Relaxed structures: I-42d CuGaTe2(110) on Cmcm AgCuS(010)

2 cells of CuGaTe2(110) on 3 of AgCuS(010), with [1-10] along [001]; the film is strained by −1.4% and −4.4% in the plane and +2.1% along its normal. The learned potential PET-MAD placed the film on the substrate, for up to three pairs of terminations. DFT then relaxed up to 6 Å on each side of the interface, with the rest of the substrate held and the rest of the film rigid, and the same atoms of each slab alone.

The interface (42 Ag, 64 Cu, 22 Ga, 42 S and 44 Te atoms), relaxed in r2SCAN+rVV10:
214
Lattice="0 8.1124 0 -11.8018 0 0 0 0 60.48" pbc="T T F"
S -11.789 6.081 6.941
S -7.855 6.081 6.941
S -3.921 6.081 6.941
Cu -9.822 6.078 7.997
Cu -5.888 6.078 7.997
Cu -1.954 6.078 7.997
Ag -11.788 4.114 8.361
Ag -7.854 4.114 8.361
Ag -3.92 4.114 8.361
Ag -11.794 8.044 8.365
Ag -7.86 8.044 8.365
Ag -3.926 8.044 8.365
Cu -9.829 2.011 8.892
Cu -5.895 2.011 8.892
Cu -1.961 2.011 8.892
S -11.797 2.028 9.647
S -7.863 2.028 9.647
S -3.929 2.028 9.647
S -9.827 6.084 10.342
S -5.893 6.084 10.342
S -1.959 6.084 10.342
Cu -11.794 6.078 11.422
Cu -7.86 6.078 11.422
Cu -3.926 6.078 11.422
Ag -9.828 4.082 11.744
Ag -5.894 4.082 11.744
Ag -1.96 4.082 11.744
Ag -9.835 8.078 11.758
Ag -5.902 8.078 11.758
Ag -1.968 8.078 11.758
Cu -7.869 2.024 11.97
Cu -3.935 2.024 11.97
Cu -0.001 2.024 11.97
S -9.835 2.028 13.063
S -5.901 2.028 13.063
S -1.967 2.028 13.063
S -7.868 6.084 13.699
S -3.934 6.084 13.699
S 0 6.084 13.699
Cu -9.835 6.084 14.785
Cu -5.901 6.084 14.785
Cu -1.967 6.084 14.785
Ag -7.868 0 15.061
Ag -3.934 0 15.061
Ag 0 0 15.061
Ag -7.868 4.056 15.061
Ag -3.934 4.056 15.061
Ag 0 4.056 15.061
Cu -9.835 2.028 15.337
Cu -5.901 2.028 15.337
Cu -1.967 2.028 15.337
S -7.868 2.028 16.422
S -3.934 2.028 16.422
S 0 2.028 16.422
S -9.835 6.084 17.059
S -5.901 6.084 17.059
S -1.967 6.084 17.059
Cu -7.868 6.084 18.144
Cu -3.934 6.084 18.144
Cu 0 6.084 18.144
Ag -9.835 0 18.42
Ag -5.901 0 18.42
Ag -1.967 0 18.42
Ag -9.835 4.056 18.42
Ag -5.901 4.056 18.42
Ag -1.967 4.056 18.42
Cu -7.868 2.028 18.696
Cu -3.934 2.028 18.696
Cu 0 2.028 18.696
S -9.835 2.028 19.781
S -5.901 2.028 19.781
S -1.967 2.028 19.781
S -7.868 6.084 20.418
S -3.934 6.084 20.418
S 0 6.084 20.418
Cu -9.835 6.084 21.503
Cu -5.901 6.084 21.503
Cu -1.967 6.084 21.503
Ag -7.868 0 21.779
Ag -3.934 0 21.779
Ag 0 0 21.779
Ag -7.868 4.056 21.779
Ag -3.934 4.056 21.779
Ag 0 4.056 21.779
Cu -9.835 2.028 22.055
Cu -5.901 2.028 22.055
Cu -1.967 2.028 22.055
S -7.868 2.028 23.14
S -3.934 2.028 23.14
S 0 2.028 23.14
S -9.835 6.084 23.777
S -5.901 6.084 23.777
S -1.967 6.084 23.777
Ag -1.958 0.132 24.814
Ag -5.817 0.167 24.887
Cu -3.914 6.221 24.898
Ag -9.907 0.07 24.992
Cu -11.769 6.061 25.064
Cu -7.777 6.302 25.081
Ag -9.611 4.176 25.246
Cu -11.741 2.085 25.402
Cu -7.747 2.081 25.398
Cu -3.934 2.137 25.388
Ag -2.084 4.212 25.37
Ag -5.885 4.248 25.466
S -1.939 2.005 26.369
S -9.757 2.066 26.403
S -5.825 2.043 26.523
S -3.989 6.7 27.122
Ag -0.214 8.031 27.134
Cu -6.132 6.508 27.161
S -0.544 5.509 27.317
Cu -10.242 5.991 27.326
S -8.262 6.93 27.326
Ag -3.925 4.472 28.068
Ag -8.06 4.655 28.228
Cu -9.479 1.789 28.617
Cu -1.565 1.847 28.563
Cu -2.189 6.57 28.577
Cu -5.404 2.266 28.762
Ag -11.112 3.879 28.921
S -7.617 2.587 29.333
S -11.419 1.203 29.356
S -3.331 2.677 29.598
Ag -3.864 0.077 29.671
Ag -6.828 6.864 29.653
Ga -1.891 6.96 30.985
Te -5.573 4.915 31.281
Te -0.239 4.853 31.372
Cu -1.998 2.954 31.489
Te -5.891 0.689 31.63
Ga -7.237 2.977 31.554
Te -0.444 0.946 31.753
Cu -6.987 6.619 32.345
Cu -10.556 0.899 33.587
Te -8.924 2.83 33.583
Ga -10.587 4.843 33.56
Te -2.872 6.877 33.622
Te -9.062 6.968 33.613
Te -3.23 3.064 33.703
Cu -4.738 5.163 33.672
Ga -4.448 0.767 33.829
Te -0.115 0.832 35.748
Cu -7.611 2.91 35.772
Ga -1.683 2.921 35.805
Te -6.069 4.906 35.781
Te -0.089 4.951 35.848
Cu -1.631 6.935 35.848
Ga -7.616 6.975 35.814
Te -6.054 0.928 35.89
Te -8.98 2.962 37.936
Te -3.079 7.018 37.936
Ga -10.516 0.878 37.981
Cu -4.64 0.879 37.977
Te -3.078 2.85 38.022
Cu -10.541 4.935 37.977
Ga -4.615 4.934 37.981
Te -8.979 6.906 38.022
Te -6.025 0.82 40.101
Ga -7.565 2.905 40.145
Cu -1.69 2.908 40.145
Te -0.124 4.876 40.101
Cu -7.591 6.964 40.145
Ga -1.664 6.961 40.145
Te -0.131 0.934 40.188
Te -6.032 4.99 40.188
Cu -10.541 0.879 42.309
Ga -4.615 0.878 42.313
Te -3.079 2.962 42.268
Ga -10.516 4.934 42.313
Cu -4.64 4.935 42.309
Te -8.98 7.018 42.268
Te -8.979 2.85 42.354
Te -3.078 6.906 42.354
Te -0.124 0.82 44.433
Te -6.025 4.876 44.433
Te -6.032 0.934 44.52
Cu -7.591 2.908 44.477
Ga -1.664 2.905 44.477
Te -0.131 4.99 44.52
Ga -7.565 6.961 44.477
Cu -1.69 6.964 44.477
Ga -10.516 0.878 46.645
Cu -4.64 0.879 46.641
Te -8.98 2.962 46.6
Cu -10.541 4.935 46.641
Ga -4.615 4.934 46.645
Te -3.079 7.018 46.6
Te -3.078 2.85 46.686
Te -8.979 6.906 46.686
Te -5.997 0.833 48.765
Ga -7.579 2.884 48.802
Cu -1.673 2.918 48.792
Te -0.096 4.889 48.765
Ga -1.678 6.94 48.802
Cu -7.574 6.974 48.792
Te -0.132 0.916 48.891
Te -6.033 4.972 48.891
Te -3.089 3.082 50.896
Te -8.99 7.138 50.896
Ga -4.542 0.943 50.966
Te -9.028 2.821 50.972
Ga -10.443 4.999 50.966
Te -3.127 6.877 50.972
Cu -10.791 0.922 51.218
Cu -4.89 4.978 51.218
Ga -1.089 2.772 52.517
Cu -7.061 2.981 52.476
Ga -6.99 6.828 52.517
Cu -1.161 7.037 52.476
Te -5.837 0.908 53.223
Te -11.738 4.964 53.223
Te -11.793 0.803 53.582
Te -5.892 4.86 53.582

The strained slab of I-42d CuGaTe2(110) alone (22 Cu, 22 Ga and 44 Te atoms), relaxed in r2SCAN+rVV10:
88
Lattice="0 8.1124 0 -11.8018 0 0 0 0 35.84" pbc="T T F"
Te -11.773 0.951 6.671
Te -5.873 5.011 6.672
Te -5.84 0.839 7.001
Te -11.741 4.892 7.002
Ga -6.987 3.038 7.704
Ga -1.087 7.092 7.703
Cu -1.136 2.824 7.758
Cu -7.04 6.885 7.755
Cu -10.748 0.846 9.015
Cu -4.846 4.901 9.014
Ga -4.521 0.822 9.26
Te -8.97 2.729 9.344
Te -3.096 2.998 9.255
Ga -10.421 4.878 9.26
Te -3.069 6.785 9.344
Te -8.998 7.055 9.255
Te -0.11 0.831 11.335
Te -6.01 4.887 11.335
Cu -7.545 2.884 11.443
Ga -1.65 2.922 11.435
Cu -1.644 6.94 11.443
Ga -7.55 6.978 11.435
Te -5.973 0.917 11.465
Te -0.072 4.974 11.465
Te -8.957 2.945 13.547
Te -3.056 7.001 13.547
Ga -10.493 0.861 13.592
Cu -4.617 0.862 13.588
Te -3.055 2.833 13.633
Cu -10.518 4.918 13.588
Ga -4.592 4.917 13.592
Te -8.956 6.889 13.633
Te -6.002 0.803 15.712
Te -0.102 4.859 15.712
Te -0.108 0.917 15.799
Ga -7.542 2.887 15.755
Cu -1.668 2.891 15.755
Te -6.009 4.973 15.799
Cu -7.569 6.947 15.755
Ga -1.641 6.944 15.755
Cu -10.518 0.862 17.92
Ga -4.592 0.861 17.924
Te -3.056 2.945 17.879
Ga -10.493 4.917 17.924
Cu -4.617 4.918 17.92
Te -8.957 7.001 17.879
Te -8.956 2.833 17.965
Te -3.055 6.889 17.965
Te -0.102 0.803 20.044
Te -6.002 4.859 20.044
Te -6.009 0.917 20.131
Cu -7.569 2.891 20.087
Ga -1.641 2.887 20.087
Te -0.108 4.973 20.131
Ga -7.542 6.944 20.087
Cu -1.668 6.947 20.087
Te -8.957 2.945 22.21
Te -3.056 7.001 22.21
Ga -10.493 0.861 22.256
Cu -4.617 0.862 22.252
Te -3.055 2.833 22.297
Cu -10.518 4.918 22.252
Ga -4.592 4.917 22.256
Te -8.956 6.889 22.297
Te -5.974 0.815 24.375
Ga -7.556 2.867 24.412
Cu -1.65 2.901 24.402
Te -0.073 4.872 24.375
Ga -1.656 6.923 24.412
Cu -7.551 6.957 24.402
Te -0.109 0.899 24.501
Te -6.01 4.955 24.501
Te -3.066 3.065 26.507
Te -8.967 7.121 26.507
Ga -4.519 0.925 26.577
Te -9.005 2.804 26.582
Ga -10.42 4.982 26.577
Te -3.104 6.86 26.582
Cu -10.768 0.905 26.828
Cu -4.867 4.961 26.828
Ga -1.066 2.755 28.128
Cu -7.039 2.964 28.086
Ga -6.967 6.811 28.128
Cu -1.138 7.02 28.086
Te -5.814 0.891 28.834
Te -11.715 4.947 28.834
Te -11.77 0.786 29.192
Te -5.87 4.843 29.192
